Relaxed point defects in PbC2N2S2 (C2/c)

Each is one defect in a periodic cell, named by the atoms that it adds and removes. Nearby atoms may have rearranged, and its site needn't be the most stable one. Unless it was free, the lattice is the bulk crystal's, which may come from another functional.

One N vacancy (C16N15Pb8S16, charge -3), loosely relaxed in r2SCAN+rVV10:
55
Lattice="-0.3019 6.5355 8.0984 0.3019 6.5355 -8.0984 -9.6938 6.5355 -0.0459" pbc="T T T"
Pb 0.215 7.228 -6.167
Pb -4.536 10.536 -6.073
S -7.349 9.495 -5.245
C -8.255 10.809 -4.951
C -3.477 7.475 -4.882
N -8.894 11.776 -4.721
N -4.079 8.424 -4.507
N -0.479 8.206 -3.828
N -5.076 11.283 -3.641
C -1.098 9.091 -3.346
C -5.73 12.193 -3.238
S -6.777 6.96 -2.769
S -1.957 10.286 -2.672
S -6.67 13.342 -2.62
Pb -4.845 9.266 -1.993
Pb -9.547 12.985 -1.911
S -2.955 6.965 -1.463
S -7.664 10.239 -1.502
S -2.869 13.397 -1.346
S -7.968 16.115 -1.307
C -3.765 5.697 -0.893
C -8.443 8.954 -0.915
C -3.672 12.131 -0.788
C -8.803 14.736 -0.679
N -4.347 4.749 -0.475
N -9.023 8.006 -0.501
N -4.269 11.171 -0.4
N -0.53 5.205 0.352
N -5.452 8.367 0.434
N -0.643 11.662 0.492
N -5.355 14.851 0.548
C -1.145 4.27 0.73
C -6.058 7.398 0.748
C -1.243 10.724 0.898
C -5.941 13.889 0.92
S -2.01 2.994 1.249
S -6.91 6.1 1.191
Pb -9.367 14.136 1.402
S -2.035 9.449 1.498
S -6.731 12.592 1.474
Pb -4.81 10.382 2.142
S -2.936 6.219 2.536
S -7.727 9.403 2.483
S -2.934 12.733 2.703
C -3.905 7.364 3.144
C -8.612 10.563 3.201
N -4.583 8.241 3.569
N -9.244 11.426 3.695
N -5.665 11.223 4.518
N -0.754 7.78 4.712
C -6.25 12.195 4.862
C -1.386 8.755 4.959
S -2.241 10.078 5.29
Pb -9.772 12.247 6.012
Pb -5.503 9.185 6.235

One N vacancy (C16N15Pb8S16, charge +1), loosely relaxed in r2SCAN+rVV10:
55
Lattice="-0.3019 6.5355 8.0984 0.3019 6.5355 -8.0984 -9.6938 6.5355 -0.0459" pbc="T T T"
Pb -4.582 10.472 -6.075
Pb 0.221 7.181 -6.02
S -7.444 9.423 -5.305
C -3.529 7.421 -4.928
C -8.317 10.709 -4.862
N -4.157 8.355 -4.551
N -8.945 11.658 -4.52
N -0.378 8.009 -3.569
N -5.219 11.314 -3.602
C -5.835 12.267 -3.255
C -1.02 8.953 -3.241
S -1.867 3.704 -2.771
S -1.897 10.229 -2.779
S -6.714 13.543 -2.778
S -6.719 6.876 -2.634
Pb -4.701 9.165 -2.096
Pb -9.565 12.421 -2.078
S -2.754 6.908 -1.449
S -7.606 10.186 -1.412
S -2.734 13.495 -1.351
C -3.625 5.671 -0.88
C -8.505 8.947 -0.904
C -3.607 12.217 -0.862
S -8.241 16.019 -0.793
C -9.019 14.718 -0.608
N -4.249 4.742 -0.486
N -9.151 8.02 -0.537
N -4.246 11.285 -0.511
N -5.401 8.354 0.443
N -5.437 15.022 0.419
N -0.552 5.112 0.475
N -0.505 11.657 0.488
C -6.043 14.043 0.713
C -1.18 4.168 0.833
C -6.028 7.404 0.779
C -1.167 10.722 0.803
S -6.93 12.748 1.081
S -2.028 9.418 1.195
S -2.047 2.902 1.336
S -6.916 6.132 1.25
Pb -4.941 10.45 1.968
Pb -0.106 7.115 2.119
S -7.807 9.499 2.522
S -2.907 6.211 2.637
S -2.956 12.704 2.642
C -8.629 10.747 3.133
C -3.747 7.484 3.174
N -4.356 8.431 3.552
N -9.224 11.68 3.567
N -0.732 7.968 4.534
N -5.656 11.168 4.483
C -1.329 8.939 4.868
C -6.233 12.122 4.895
Pb -4.891 9.198 6
Pb -0.234 6.036 6.105

One N vacancy (C16N15Pb8S16, charge -1, atomic moments summing to 1 μB), loosely relaxed in r2SCAN+rVV10:
55
Lattice="-0.3019 6.5355 8.0984 0.3019 6.5355 -8.0984 -9.6938 6.5355 -0.0459" pbc="T T T"
Pb -9.457 13.738 -6.169
Pb -4.56 10.51 -6.086
S -7.391 9.442 -5.298
C -3.508 7.452 -4.903
C -8.284 10.746 -4.928
N -8.907 11.71 -4.642
N -4.12 8.392 -4.52
N -0.465 8.095 -3.699
N -5.19 11.281 -3.642
C -1.098 9.02 -3.313
C -5.819 12.206 -3.245
S -1.97 10.27 -2.775
S -1.944 3.626 -2.703
S -6.75 6.889 -2.677
S -6.671 13.444 -2.66
Pb -4.817 9.214 -2.049
Pb -9.563 12.751 -1.995
S -2.828 6.98 -1.417
S -7.635 10.226 -1.439
S -2.81 13.43 -1.378
S -8.119 16.015 -1.177
C -3.665 5.707 -0.875
C -8.468 8.951 -0.898
C -3.675 12.179 -0.836
C -8.925 14.696 -0.624
N -4.267 4.762 -0.487
N -9.076 8.008 -0.515
N -4.295 11.241 -0.457
N -0.518 5.188 0.415
N -5.421 8.345 0.431
N -0.611 11.68 0.478
N -5.325 14.899 0.485
C -1.135 4.252 0.798
C -6.038 7.387 0.76
C -1.223 10.733 0.839
C -5.947 13.959 0.846
S -6.91 6.103 1.218
S -1.997 2.987 1.323
S -2.053 9.443 1.354
S -6.817 12.697 1.372
Pb -9.549 13.963 1.607
Pb -4.91 10.411 2.058
S -7.742 9.404 2.523
S -2.947 6.241 2.58
S -2.956 12.725 2.659
C -3.849 7.432 3.18
C -8.595 10.607 3.204
N -4.484 8.344 3.603
N -9.21 11.499 3.671
N -5.634 11.192 4.504
N -0.757 7.91 4.628
C -6.229 12.144 4.889
C -1.389 8.86 4.953
Pb -9.865 12.394 5.965
Pb -5.078 9.165 6.082

One N vacancy (C16N15Pb8S16, charge -2, atomic moments summing to 0.5 μB), loosely relaxed in r2SCAN+rVV10:
55
Lattice="-0.3019 6.5355 8.0984 0.3019 6.5355 -8.0984 -9.6938 6.5355 -0.0459" pbc="T T T"
Pb 0.214 7.214 -6.156
Pb -4.571 10.522 -6.115
S -7.365 9.439 -5.259
C -8.249 10.767 -4.961
C -3.482 7.467 -4.882
N -8.86 11.748 -4.717
N -4.085 8.42 -4.515
N -0.449 8.143 -3.736
N -5.142 11.257 -3.655
C -1.076 9.049 -3.299
C -5.786 12.168 -3.247
S -6.761 6.953 -2.734
S -1.947 10.269 -2.697
S -6.685 13.356 -2.637
Pb -4.806 9.232 -2.013
Pb -9.516 12.862 -1.991
S -2.833 6.979 -1.435
S -7.632 10.226 -1.443
S -2.858 13.418 -1.372
S -7.939 16.079 -1.166
C -3.683 5.712 -0.898
C -8.457 8.953 -0.891
C -3.678 12.155 -0.816
C -8.799 14.686 -0.671
N -4.303 4.78 -0.509
N -9.064 8.013 -0.5
N -4.288 11.206 -0.431
N -0.52 5.194 0.381
N -5.425 8.349 0.432
N -0.644 11.671 0.492
N -5.289 14.852 0.52
C -6.049 7.388 0.736
C -1.142 4.268 0.772
C -1.245 10.725 0.87
C -5.923 13.924 0.893
S -6.922 6.097 1.16
S -2.012 3.008 1.316
S -2.06 9.438 1.419
S -6.805 12.681 1.434
Pb -9.455 14.096 1.498
Pb -4.896 10.381 2.092
S -7.749 9.396 2.495
S -2.98 6.255 2.566
S -2.943 12.722 2.709
C -3.934 7.411 3.16
C -8.604 10.579 3.212
N -4.6 8.303 3.58
N -9.22 11.451 3.71
N -5.673 11.223 4.491
N -0.745 7.824 4.697
C -6.25 12.191 4.859
C -1.386 8.79 4.964
S -2.249 10.099 5.325
Pb -9.82 12.376 5.984
Pb -5.437 9.182 6.145

One C vacancy (C15N16Pb8S16, charge -4), loosely relaxed in r2SCAN+rVV10:
55
Lattice="-0.3019 6.5355 8.0984 0.3019 6.5355 -8.0984 -9.6938 6.5355 -0.0459" pbc="T T T"
Pb 0.193 7.2 -6.075
Pb -4.64 10.485 -6.129
S -7.397 9.442 -5.375
C -8.262 10.756 -5.013
C -3.495 7.458 -4.89
N -8.895 11.718 -4.743
N -4.102 8.409 -4.531
N -0.462 8.113 -3.768
N -5.211 11.341 -3.633
C -1.075 9.002 -3.284
C -5.857 12.254 -3.222
S -6.765 7.07 -2.955
S -1.899 10.204 -2.587
S -6.765 13.442 -2.635
Pb -4.837 9.282 -2.038
Pb 0.016 6.24 -1.724
S -2.988 6.955 -1.5
S -7.608 10.188 -1.514
S -2.9 13.386 -1.48
S -7.576 16.786 -1.248
C -3.796 5.72 -0.875
C -8.366 8.915 -0.865
C -3.687 12.147 -0.867
N -4.341 4.773 -0.409
N -8.93 7.981 -0.411
N -4.265 11.19 -0.436
N -9.607 14.363 -0.424
N -5.398 8.366 0.365
N -0.677 11.656 0.489
N -5.355 14.875 0.483
N -0.383 4.706 0.576
C -1.177 3.871 0.828
C -6 7.438 0.792
C -5.944 13.907 0.832
C -1.268 10.727 0.925
S -2.235 2.692 1.17
S -6.778 12.62 1.325
S -6.856 6.22 1.403
S -2.06 9.493 1.597
Pb -9.654 13.799 1.558
Pb -4.838 10.406 2.045
S -2.914 6.079 2.631
S -7.654 9.308 2.667
S -2.945 12.714 2.714
C -3.838 7.319 3.107
C -8.573 10.504 3.263
N -4.494 8.245 3.446
N -9.253 11.372 3.679
N -5.511 11.408 4.389
N -0.666 8.01 4.705
C -6.156 12.346 4.72
C -1.373 8.919 4.977
S -2.343 10.168 5.349
Pb -5.518 9.43 6.147
Pb -9.565 12.14 6.079

One Pb vacancy (C16N16Pb7S16, charge -2), loosely relaxed in r2SCAN+rVV10:
55
Lattice="-0.3019 6.5355 8.0984 0.3019 6.5355 -8.0984 -9.6938 6.5355 -0.0459" pbc="T T T"
Pb -4.565 10.423 -6.088
C -3.575 7.386 -4.92
C -8.329 10.586 -4.863
N -4.202 8.324 -4.535
N -8.976 11.431 -4.359
N -5.259 11.266 -3.623
N -0.435 7.978 -3.41
C -5.885 12.2 -3.25
C -1.084 8.938 -3.194
S -1.986 10.253 -2.876
S -6.743 13.466 -2.732
S -1.928 3.652 -2.638
S -6.724 6.901 -2.645
Pb -9.583 12.437 -2.164
Pb -4.782 9.158 -2.055
S -2.81 6.901 -1.457
S -7.615 16.725 -1.461
S -2.798 13.468 -1.375
S -7.555 10.246 -1.238
C -3.668 5.662 -0.881
C -8.456 8.932 -0.914
C -3.655 12.202 -0.854
C -8.457 15.474 -0.878
N -9.105 7.974 -0.692
N -4.275 4.722 -0.488
N -4.28 11.267 -0.482
N -9.068 14.547 -0.469
N -0.568 11.431 0.253
N -5.34 8.326 0.426
N -5.402 14.905 0.401
N -0.642 5.141 0.484
C -5.967 7.389 0.815
C -1.212 10.584 0.756
C -6.019 13.967 0.782
C -1.239 4.184 0.867
S -6.879 12.716 1.325
S -1.999 2.871 1.397
S -6.863 6.176 1.361
S -2.1 9.401 1.43
Pb -0.076 7.144 2.034
Pb -4.982 10.405 1.998
S -7.837 9.411 2.593
S -2.974 12.708 2.638
S -7.744 15.938 2.561
S -2.962 6.187 2.664
C -8.606 10.719 3.126
C -3.829 7.433 3.209
N -9.202 11.676 3.51
N -4.448 8.37 3.592
N -0.773 8.014 4.463
N -5.569 11.254 4.479
C -1.385 8.94 4.873
C -6.176 12.195 4.873
Pb -5.067 9.191 6.034
Pb -0.251 5.921 6.152

One interstitial N atom (C16N17Pb8S16, charge +1), loosely relaxed in r2SCAN+rVV10:
57
Lattice="-0.3019 6.5355 8.0984 0.3019 6.5355 -8.0984 -9.6938 6.5355 -0.0459" pbc="T T T"
Pb 0.181 7.155 -6.102
Pb -4.666 10.414 -6.007
C -8.326 10.676 -4.966
C -3.506 7.389 -4.912
N -8.956 11.62 -4.611
N -4.109 8.331 -4.515
N -0.383 7.953 -3.68
N -5.304 11.224 -3.634
C -1.002 8.878 -3.265
C -5.887 12.187 -3.258
S -1.898 3.694 -2.67
S -6.769 6.898 -2.719
S -1.861 10.11 -2.671
S -6.704 13.461 -2.705
Pb -9.473 12.411 -2.187
Pb -4.869 9.248 -2.038
S -7.591 16.782 -1.355
S -7.61 10.211 -1.335
S -2.779 13.466 -1.319
S -2.558 7.259 -1.057
C -8.482 8.918 -0.879
C -3.691 12.209 -0.869
C -8.36 15.442 -0.889
C -3.53 5.94 -0.621
N -8.888 14.434 -0.551
N -4.17 4.973 -0.457
N -9.104 7.969 -0.544
N -4.338 11.276 -0.521
N -0.512 5.044 0.408
N -1.88 7.786 0.373
N -5.403 8.328 0.423
N -0.665 11.4 0.434
N -5.384 14.865 0.435
C -1.335 10.447 0.577
C -1.162 4.128 0.797
C -6.029 7.396 0.81
C -5.998 13.93 0.823
S -2.389 9.212 1.051
S -2.061 2.894 1.315
S -6.898 6.148 1.354
S -6.874 12.681 1.373
Pb -9.742 13.594 1.794
Pb -5.112 10.447 2.066
S -2.964 12.656 2.632
S -7.769 15.939 2.643
S -7.806 9.33 2.664
S -2.954 6.055 2.963
C -8.663 10.604 3.18
C -3.815 7.37 3.33
N -9.289 11.543 3.539
N -4.435 8.345 3.619
N -0.729 8.025 4.499
N -5.554 11.252 4.491
C -1.341 8.962 4.889
C -6.191 12.185 4.859
Pb -0.223 5.928 5.903
Pb -5.019 9.139 6.026

One interstitial N atom (C16N17Pb8S16, charge +3), loosely relaxed in r2SCAN+rVV10:
57
Lattice="-0.3019 6.5355 8.0984 0.3019 6.5355 -8.0984 -9.6938 6.5355 -0.0459" pbc="T T T"
Pb -4.52 10.33 -6.101
Pb -0.053 7.025 -5.84
C -8.359 10.729 -4.91
C -3.504 7.356 -4.844
N -4.088 8.337 -4.526
N -8.979 11.653 -4.484
N -5.209 11.236 -3.655
N -0.547 7.955 -3.532
C -5.844 12.185 -3.32
C -1.171 8.915 -3.225
S -2.018 10.218 -2.795
S -6.738 13.442 -2.845
S -1.937 3.6 -2.662
Pb -4.683 9.246 -2.178
Pb -0.146 5.942 -1.9
S -7.708 16.543 -1.592
S -2.871 6.916 -1.315
S -2.75 13.392 -1.279
S -7.272 10.967 -0.86
C -8.563 15.357 -0.908
C -3.776 5.674 -0.809
C -3.604 12.113 -0.778
C -7.823 9.528 -0.605
N -4.469 4.787 -0.432
N -8.364 8.459 -0.423
N -4.217 11.161 -0.42
N -9.169 14.444 -0.449
N -8.62 7.27 -0.134
S -7.261 6.177 0.374
C -6.069 7.312 0.445
N -5.336 8.23 0.443
N -0.612 5.067 0.507
N -0.5 11.474 0.501
N -5.412 14.793 0.499
C -1.246 4.113 0.811
C -1.169 10.571 0.879
C -6.047 13.865 0.868
S -2.123 2.802 1.196
S -2.081 9.34 1.421
S -6.936 12.643 1.47
Pb -0.133 7.212 2.099
Pb -4.864 10.338 2.152
S -7.811 16.022 2.616
S -2.923 6.118 2.715
S -7.843 9.273 2.708
S -2.999 12.557 2.823
C -3.806 7.356 3.249
C -8.729 10.536 3.196
N -4.441 8.286 3.632
N -9.369 11.472 3.55
N -5.612 11.163 4.534
N -0.664 7.948 4.661
C -6.238 12.143 4.777
C -1.32 8.882 4.995
S -7.128 13.469 5.036
Pb -0.333 5.7 5.923
Pb -5.053 9.09 6.062

One interstitial N atom (C16N17Pb8S16, charge -1), loosely relaxed in r2SCAN+rVV10:
57
Lattice="-0.3019 6.5355 8.0984 0.3019 6.5355 -8.0984 -9.6938 6.5355 -0.0459" pbc="T T T"
Pb -9.439 13.741 -6.172
Pb -4.84 10.357 -6.019
C -8.461 10.648 -5
C -3.433 7.354 -4.878
N -9 11.637 -4.623
N -4.025 8.261 -4.398
N -0.408 7.974 -3.635
N -5.236 11.191 -3.49
C -1.008 8.922 -3.252
C -5.871 12.146 -3.174
S -1.848 3.738 -2.897
S -6.736 7.014 -2.779
S -1.849 10.202 -2.738
S -6.687 13.462 -2.727
Pb -9.543 12.445 -2.159
Pb -4.479 8.938 -1.907
S -7.587 10.07 -1.568
S -2.839 13.389 -1.594
S -2.784 6.581 -1.501
S -7.623 16.766 -1.411
C -8.501 8.895 -0.968
C -3.647 12.18 -0.888
C -8.458 15.482 -0.902
N -9.081 14.532 -0.56
N -9.158 7.994 -0.55
N -4.243 11.276 -0.406
C -3.352 5.823 0.047
N -4.174 4.83 0.054
N -0.336 4.858 0.328
N -0.589 11.674 0.404
N -5.435 8.325 0.492
N -5.371 14.857 0.46
C -1.028 3.992 0.747
C -1.214 10.726 0.743
C -6.074 7.392 0.843
C -6.004 13.91 0.782
N -2.751 6.471 1.123
S -2.093 9.44 1.179
S -6.908 12.654 1.254
S -1.999 2.853 1.351
S -6.961 6.141 1.357
Pb -0.318 7.096 1.703
Pb -4.952 10.536 1.991
S -2.912 12.685 2.53
S -7.778 9.46 2.639
S -8.013 15.859 2.571
S -3.168 5.948 2.673
C -8.677 10.706 3.147
C -3.998 7.308 3.221
N -4.472 8.333 3.532
N -9.334 11.624 3.507
N -0.914 7.886 4.397
N -5.534 11.339 4.497
C -1.437 8.89 4.746
C -6.181 12.276 4.836
Pb -0.259 5.974 6.013
Pb -4.816 9.753 6.435

One interstitial N atom (C16N17Pb8S16, charge -3), loosely relaxed in r2SCAN+rVV10:
57
Lattice="-0.3019 6.5355 8.0984 0.3019 6.5355 -8.0984 -9.6938 6.5355 -0.0459" pbc="T T T"
Pb -9.12 13.636 -6.188
Pb -4.581 10.614 -6.018
C -8.359 10.683 -4.957
C -3.407 7.413 -4.907
N -8.93 11.649 -4.554
N -4.062 8.331 -4.545
N -0.33 8.052 -3.642
N -5.413 11.306 -3.617
C -0.976 8.94 -3.193
C -6.011 12.235 -3.203
S -1.951 3.656 -2.742
S -1.888 10.104 -2.553
S -6.851 13.475 -2.583
Pb -0.009 5.981 -2.105
Pb -5.051 9.072 -1.877
S -7.847 10.18 -1.685
S -2.827 7.022 -1.38
S -7.68 16.744 -1.396
S -2.627 13.533 -1.064
C -8.591 8.92 -1.002
C -8.571 15.489 -0.895
C -3.582 5.717 -0.776
C -3.585 12.265 -0.802
N -9.141 7.971 -0.557
N -4.288 11.336 -0.587
N -9.199 14.548 -0.544
N -4.135 4.763 -0.354
N -5.889 8.655 0.208
N -0.606 5.05 0.346
N -0.368 11.609 0.46
N -5.501 14.82 0.493
C -1.17 4.092 0.774
C -1.045 10.702 0.816
C -6.132 13.877 0.828
C -5.516 7.71 1.042
S -2.025 9.503 1.263
S -7.026 12.604 1.288
S -1.941 2.828 1.386
S -6.623 6.312 1.382
N -4.355 7.826 1.7
Pb -4.913 10.284 1.75
Pb -0.466 6.981 2.034
S -7.882 15.94 2.573
S -7.762 9.466 2.733
S -2.809 12.694 2.698
C -4.093 7.422 3.011
S -2.952 5.974 3.075
C -8.723 10.667 3.188
N -9.421 11.569 3.521
N -4.479 8.077 4.001
N -0.763 7.991 4.477
N -5.494 11.275 4.604
C -1.393 8.927 4.841
C -6.196 12.19 4.86
S -7.169 13.441 5.211
Pb -0.281 5.831 6.032
Pb -5.002 9.043 5.957

One interstitial N atom (C16N17Pb8S16, charge +2, atomic moments summing to 0.7 μB), loosely relaxed in r2SCAN+rVV10:
57
Lattice="-0.3019 6.5355 8.0984 0.3019 6.5355 -8.0984 -9.6938 6.5355 -0.0459" pbc="T T T"
Pb -4.507 10.343 -6.1
Pb -0.073 7.021 -5.838
C -3.516 7.359 -4.851
C -8.344 10.734 -4.9
N -4.091 8.345 -4.531
N -8.968 11.649 -4.466
N -5.203 11.259 -3.631
N -0.546 7.945 -3.528
C -5.826 12.219 -3.306
C -1.17 8.907 -3.228
S -6.708 13.495 -2.86
S -2.024 10.214 -2.815
S -1.903 3.608 -2.639
Pb -4.703 9.228 -2.162
Pb -0.105 5.922 -1.901
S -7.698 16.55 -1.571
S -2.857 6.915 -1.339
S -2.76 13.385 -1.312
S -7.334 10.842 -1.064
C -8.564 15.368 -0.893
C -3.763 5.678 -0.816
C -3.613 12.111 -0.79
C -7.897 9.415 -0.722
N -8.408 8.351 -0.511
N -4.44 4.783 -0.431
N -4.222 11.161 -0.42
N -9.182 14.464 -0.432
N -8.675 7.177 -0.139
N -0.607 5.075 0.513
S -7.278 6.154 0.462
C -6.1 7.302 0.526
N -5.364 8.215 0.477
N -0.514 11.455 0.512
N -5.395 14.872 0.486
C -1.236 4.117 0.817
C -1.182 10.554 0.899
C -6.016 13.948 0.9
S -2.11 2.81 1.204
S -2.089 9.335 1.459
S -6.89 12.724 1.488
Pb -0.093 7.196 2.118
Pb -4.963 10.37 2.157
S -7.852 9.287 2.638
S -7.793 16.037 2.607
S -2.897 6.142 2.705
S -3.024 12.555 2.814
C -3.789 7.381 3.236
C -8.72 10.551 3.156
N -9.341 11.49 3.531
N -4.426 8.311 3.614
N -5.628 11.175 4.537
N -0.637 7.952 4.67
C -6.246 12.151 4.818
C -1.288 8.887 5.007
S -7.133 13.458 5.165
Pb -0.295 5.691 5.933
Pb -5.054 9.088 6.067

One interstitial N atom (C16N17Pb8S16, charge -2, atomic moments summing to 0.7 μB), loosely relaxed in r2SCAN+rVV10:
57
Lattice="-0.3019 6.5355 8.0984 0.3019 6.5355 -8.0984 -9.6938 6.5355 -0.0459" pbc="T T T"
Pb -9.175 13.68 -6.171
Pb -4.694 10.601 -6.065
S -2.461 6.202 -5.349
C -8.393 10.658 -4.98
C -3.414 7.437 -4.895
N -4.11 8.332 -4.555
N -8.963 11.62 -4.576
N -5.468 11.252 -3.677
N -0.329 8.081 -3.64
C -6.056 12.198 -3.283
C -0.983 8.97 -3.204
S -6.883 13.474 -2.724
S -1.907 10.138 -2.576
Pb -0.017 5.954 -2.133
Pb -4.991 9.079 -1.891
S -7.804 10.164 -1.668
S -7.673 16.742 -1.375
S -2.84 6.962 -1.323
C -8.57 8.913 -0.996
S -2.602 13.631 -0.925
C -8.574 15.486 -0.895
C -3.598 5.616 -0.839
C -3.574 12.348 -0.807
N -4.291 11.413 -0.672
N -9.126 7.965 -0.554
N -9.22 14.55 -0.558
N -4.15 4.631 -0.486
N -0.539 5.055 0.339
N -5.673 8.721 0.287
N -5.497 14.818 0.395
N -0.432 11.584 0.456
C -6.168 13.907 0.745
C -1.115 4.117 0.792
C -1.118 10.691 0.825
C -5.519 7.809 1.197
S -7.085 12.665 1.232
S -6.569 6.347 1.265
S -2.094 9.499 1.329
S -1.903 2.878 1.439
Pb -4.91 10.52 1.709
Pb -0.336 7.075 1.967
N -4.686 8.113 2.235
S -7.759 9.518 2.63
S -7.901 15.914 2.557
S -3.01 5.975 2.668
C -4.087 7.305 3.146
C -8.71 10.707 3.155
N -9.388 11.613 3.518
N -4.164 7.543 4.391
N -0.775 7.925 4.452
N -5.519 11.18 4.526
C -1.396 8.869 4.812
C -6.172 12.112 4.852
S -2.248 10.147 5.307
S -7.091 13.374 5.301
Pb -0.261 5.849 6.026
Pb -5.023 9.066 6.088

One interstitial S atom (C16N16Pb8S17, charge -2), loosely relaxed in r2SCAN+rVV10:
57
Lattice="-0.3019 6.5355 8.0984 0.3019 6.5355 -8.0984 -9.6938 6.5355 -0.0459" pbc="T T T"
Pb -4.325 10.8 -6.317
Pb -9.454 13.653 -6.165
C -3.475 7.411 -4.951
C -8.451 10.689 -5.031
N -9.07 11.617 -4.613
N -4.066 8.347 -4.535
N -0.397 7.978 -3.68
N -5.432 11.094 -3.503
C -0.999 8.864 -3.172
C -6.02 12.078 -3.207
S -6.802 6.963 -2.777
S -6.828 13.421 -2.801
S -1.88 3.654 -2.728
S -1.823 10.035 -2.436
Pb -0.023 5.881 -2.107
Pb -4.629 9.018 -2.14
S -2.959 6.518 -2.011
S -7.68 10.114 -1.554
S -7.755 16.727 -1.486
C -8.554 8.916 -0.942
S -2.739 13.712 -0.915
C -8.578 15.463 -0.908
C -3.586 12.341 -0.725
N -4.26 4.593 -0.568
C -3.56 5.666 -0.589
N -9.181 7.994 -0.526
N -4.189 11.338 -0.533
N -9.194 14.53 -0.511
N -0.333 4.952 0.369
N -5.65 8.478 0.401
N -0.538 11.643 0.401
N -5.503 14.949 0.39
C -1.006 4.092 0.83
C -6.194 7.491 0.764
C -1.183 10.733 0.802
C -6.1 14.005 0.779
S -3.199 6.427 0.956
S -6.937 6.142 1.259
S -2.078 9.494 1.323
S -6.941 12.734 1.333
S -1.937 2.967 1.516
Pb -0.293 7.12 1.869
Pb -4.955 10.448 1.946
S -7.894 16.013 2.464
S -7.823 9.444 2.635
S -2.948 12.68 2.571
C -8.697 10.692 3.173
N -4.315 8.417 3.515
N -9.333 11.622 3.54
C -3.705 7.416 3.694
S -2.903 6.037 3.984
N -0.562 8.105 4.433
N -5.694 11.274 4.374
C -1.251 8.984 4.833
C -6.289 12.219 4.769
Pb -0.399 6.058 5.979
Pb -5.105 9.389 6.138

One interstitial S atom (C16N16Pb8S17, charge -1, atomic moments summing to 0.7 μB), loosely relaxed in r2SCAN+rVV10:
57
Lattice="-0.3019 6.5355 8.0984 0.3019 6.5355 -8.0984 -9.6938 6.5355 -0.0459" pbc="T T T"
Pb -4.559 10.612 -6.189
Pb 0.207 7.176 -6.091
C -3.556 7.51 -5.002
C -8.412 10.712 -4.935
N -4.143 8.436 -4.555
N -9.01 11.664 -4.544
N -0.386 7.979 -3.63
N -5.322 11.142 -3.447
C -1.004 8.872 -3.158
C -5.918 12.112 -3.115
S -6.812 6.942 -2.776
S -6.732 13.433 -2.661
S -1.793 3.545 -2.631
S -1.849 10.058 -2.464
S -2.967 6.347 -2.276
Pb -4.656 9.051 -2.072
Pb -9.597 12.435 -2.136
S -7.69 10.103 -1.539
S -7.65 16.763 -1.371
S -2.792 13.47 -1.268
C -8.558 8.896 -0.925
C -3.618 12.161 -0.81
C -8.514 15.502 -0.849
C -3.522 5.768 -0.693
N -9.175 7.973 -0.5
N -4.207 11.189 -0.467
N -9.153 14.568 -0.498
N -4.157 4.724 -0.373
S -2.899 7.176 0.201
N -0.485 4.978 0.409
N -5.738 8.486 0.432
N -0.55 11.641 0.431
N -5.432 14.961 0.449
C -1.148 4.093 0.834
C -6.255 7.496 0.822
C -6.06 14.022 0.81
C -1.165 10.781 0.968
S -6.932 12.759 1.324
S -2.055 2.904 1.438
S -6.977 6.157 1.37
S -1.995 9.684 1.805
Pb -0.286 7.117 1.892
Pb -5.002 10.435 1.967
S -3.044 12.789 2.486
S -7.896 15.986 2.595
S -7.833 9.425 2.697
C -8.72 10.679 3.188
S -2.928 5.961 3.253
C -3.791 7.338 3.351
N -4.388 8.352 3.467
N -9.365 11.615 3.526
N -5.672 11.245 4.445
N -0.671 7.89 4.468
C -6.291 12.19 4.809
C -1.285 8.807 4.899
Pb -0.268 5.91 6.047
Pb -4.995 9.417 6.199

One interstitial C atom (C17N16Pb8S16, charge +4), loosely relaxed in r2SCAN+rVV10:
57
Lattice="-0.3019 6.5355 8.0984 0.3019 6.5355 -8.0984 -9.6938 6.5355 -0.0459" pbc="T T T"
Pb -4.512 10.32 -5.894
Pb -0.045 7.413 -5.513
C -8.339 10.858 -5.022
C -3.508 7.361 -4.855
N -4.106 8.309 -4.46
N -8.971 11.738 -4.533
N -5.322 11.06 -3.523
N -0.592 7.976 -3.348
C -5.904 12.019 -3.121
C -1.242 8.92 -3.025
S -2.109 3.786 -2.643
S -6.728 13.278 -2.553
S -2.133 10.152 -2.534
Pb -4.8 9.065 -2.111
Pb -0.097 5.848 -1.944
S -7.855 16.559 -1.724
S -2.944 13.375 -1.158
S -2.745 7.008 -1.012
C -8.562 15.315 -1.001
S -7.619 10.163 -0.934
C -3.798 12.06 -0.728
C -3.658 5.719 -0.643
C -8.166 8.764 -0.59
N -9.113 14.375 -0.519
N -4.352 4.8 -0.353
N -4.385 11.084 -0.39
N -8.712 7.709 -0.277
C -8.505 6.441 0.036
S -6.914 5.716 0.235
N -9.57 18.745 0.159
N -0.564 5.072 0.515
C -6.057 7.133 0.481
C -0.463 11.175 0.506
N -5.512 14.912 0.565
N -5.421 8.098 0.656
C -1.215 4.131 0.826
S -1.44 10.043 0.85
C -6.094 13.927 0.872
S -2.105 2.828 1.194
S -6.925 12.6 1.31
Pb -9.573 13.698 1.8
Pb -4.996 10.428 2.29
S -7.804 16.214 2.348
S -2.968 12.641 2.681
S -7.69 9.225 2.844
S -2.769 6.113 2.987
C -8.627 10.516 3.135
N -9.315 11.459 3.334
C -3.688 7.399 3.392
N -4.366 8.33 3.667
N -0.737 8.356 4.354
N -5.709 11.328 4.554
C -1.44 9.192 4.826
C -6.375 12.29 4.764
S -7.309 13.59 5.016
Pb -0.801 6.069 5.253
Pb -5.176 9.103 6.185
